Relaxed point defects in RbCu2I3 (Pnma)

Each is one defect in a periodic cell, named by the atoms that it adds and removes. Nearby atoms may have rearranged, and its site needn't be the most stable one. Unless it was free, the lattice is the bulk crystal's, which may come from another functional.

Te in place of one I atom (Cu16I23Rb8Te, charge -1), loosely relaxed in r2SCAN+rVV10:
48
Lattice="0 10.3665 0 0 0 11.1121 13.7035 0 0" pbc="T T T"
I 1.517 1.295 0.273
Rb 4.437 3.82 0.261
I 1.492 6.474 0.263
Rb 4.426 9.133 0.258
Cu 13.423 2.598 1.766
Cu 13.418 5.18 1.785
Cu 13.418 7.779 1.781
Cu 13.423 10.361 1.769
I 7.827 3.941 1.867
I 7.818 9.037 1.872
I 11.392 1.295 2.718
I 4.511 6.474 2.705
I 4.647 1.293 2.797
I 11.402 6.477 2.809
I 0.956 3.874 3.676
Cu 6.519 5.161 3.747
Cu 6.52 7.793 3.747
I 0.959 9.076 3.672
Cu 6.766 0.023 3.907
Cu 6.771 2.564 3.876
Te 8.451 1.298 5.31
Rb 11.086 3.881 5.295
I 8.302 6.476 5.29
Rb 11.088 9.083 5.289
Rb 2.581 1.293 5.83
I 5.322 3.957 5.815
Rb 2.497 6.474 5.807
I 5.316 8.995 5.819
Cu 7.255 0.036 7.172
Cu 7.25 2.554 7.174
Cu 7.087 5.173 7.369
I 12.726 6.48 7.414
Cu 7.085 7.787 7.37
I 12.709 1.298 7.459
I 2.31 3.894 8.341
I 2.306 9.061 8.34
I 9.121 3.968 8.421
I 9.124 8.989 8.415
I 5.834 1.285 9.094
I 5.796 6.471 9.235
Cu 0.283 0.005 9.328
Cu 0.283 2.585 9.33
Cu 0.263 5.19 9.309
Cu 0.262 7.765 9.312
Rb 9.215 1.293 10.833
I 12.199 3.899 10.829
I 12.201 9.062 10.831
Rb 9.303 6.481 10.899

Te in place of one I atom (Cu16I23Rb8Te, charge +1), loosely relaxed in r2SCAN+rVV10:
48
Lattice="0 10.3665 0 0 0 11.1121 13.7035 0 0" pbc="T T T"
I 1.5 1.297 0.255
Rb 4.376 3.886 0.284
I 1.499 6.475 0.261
Rb 4.367 9.076 0.303
Cu 13.411 0 1.753
Cu 13.407 2.596 1.751
Cu 13.413 5.186 1.769
Cu 13.411 7.779 1.76
I 7.838 3.878 1.931
I 7.854 9.096 1.954
I 4.548 1.317 2.828
I 11.396 1.289 2.758
I 4.51 6.472 2.803
I 11.39 6.489 2.758
I 1.036 3.874 3.587
I 1.043 9.078 3.577
Cu 6.607 0.037 3.849
Cu 6.559 5.193 3.761
Cu 6.544 7.77 3.763
Cu 6.613 2.564 3.86
Rb 11.313 3.896 5.25
Te 8.277 1.298 5.329
I 8.347 6.481 5.28
Rb 11.293 9.065 5.27
Rb 2.401 1.294 5.837
I 5.349 3.904 5.849
Rb 2.363 6.476 5.82
I 5.328 9.052 5.837
Cu 7.172 0.016 7.24
Cu 7.17 2.534 7.264
Cu 7.138 7.761 7.349
Cu 7.135 5.205 7.361
I 12.683 1.296 7.49
I 12.66 6.48 7.502
I 2.317 3.888 8.339
I 9.175 3.864 8.252
I 2.323 9.067 8.347
I 9.169 9.072 8.299
I 5.883 1.27 9.175
I 5.864 6.475 9.222
Cu 0.295 0.003 9.325
Cu 0.29 2.589 9.331
Cu 0.289 5.187 9.328
Cu 0.302 7.764 9.325
Rb 9.341 1.296 10.829
I 12.189 3.888 10.826
Rb 9.307 6.473 10.822
I 12.198 9.069 10.821

Te in place of one I atom (Cu16I23Rb8Te, atomic moments summing to 0.8 μB), loosely relaxed in r2SCAN+rVV10:
48
Lattice="0 10.3665 0 0 0 11.1121 13.7035 0 0" pbc="T T T"
I 1.51 1.296 0.256
Rb 4.378 3.868 0.275
I 1.502 6.473 0.257
Rb 4.371 9.089 0.288
Cu 13.417 0 1.752
Cu 13.415 2.596 1.751
Cu 13.416 5.183 1.771
Cu 13.414 7.78 1.761
I 7.837 3.902 1.903
I 7.838 9.071 1.914
I 11.396 1.291 2.744
I 4.566 1.311 2.812
I 4.526 6.473 2.774
I 11.394 6.482 2.774
I 1.012 3.872 3.614
I 1.018 9.076 3.603
Cu 6.563 5.181 3.77
Cu 6.556 7.777 3.767
Cu 6.646 0.038 3.86
Cu 6.654 2.566 3.865
Te 8.325 1.299 5.323
Rb 11.235 3.878 5.259
I 8.345 6.48 5.292
Rb 11.224 9.079 5.274
Rb 2.451 1.291 5.829
I 5.333 3.925 5.839
Rb 2.411 6.475 5.812
I 5.323 9.025 5.829
Cu 7.19 0.03 7.23
Cu 7.189 2.541 7.256
Cu 7.119 5.194 7.359
Cu 7.116 7.769 7.353
I 12.694 1.294 7.479
I 12.679 6.48 7.466
I 2.312 3.896 8.332
I 9.161 3.914 8.331
I 9.154 9.037 8.341
I 2.315 9.063 8.34
I 5.866 1.277 9.177
I 5.854 6.475 9.233
Cu 0.291 0.002 9.326
Cu 0.291 2.587 9.327
Cu 0.279 5.187 9.319
Cu 0.285 7.766 9.322
Rb 9.321 1.298 10.833
I 12.198 3.891 10.826
Rb 9.306 6.472 10.842
I 12.199 9.067 10.822
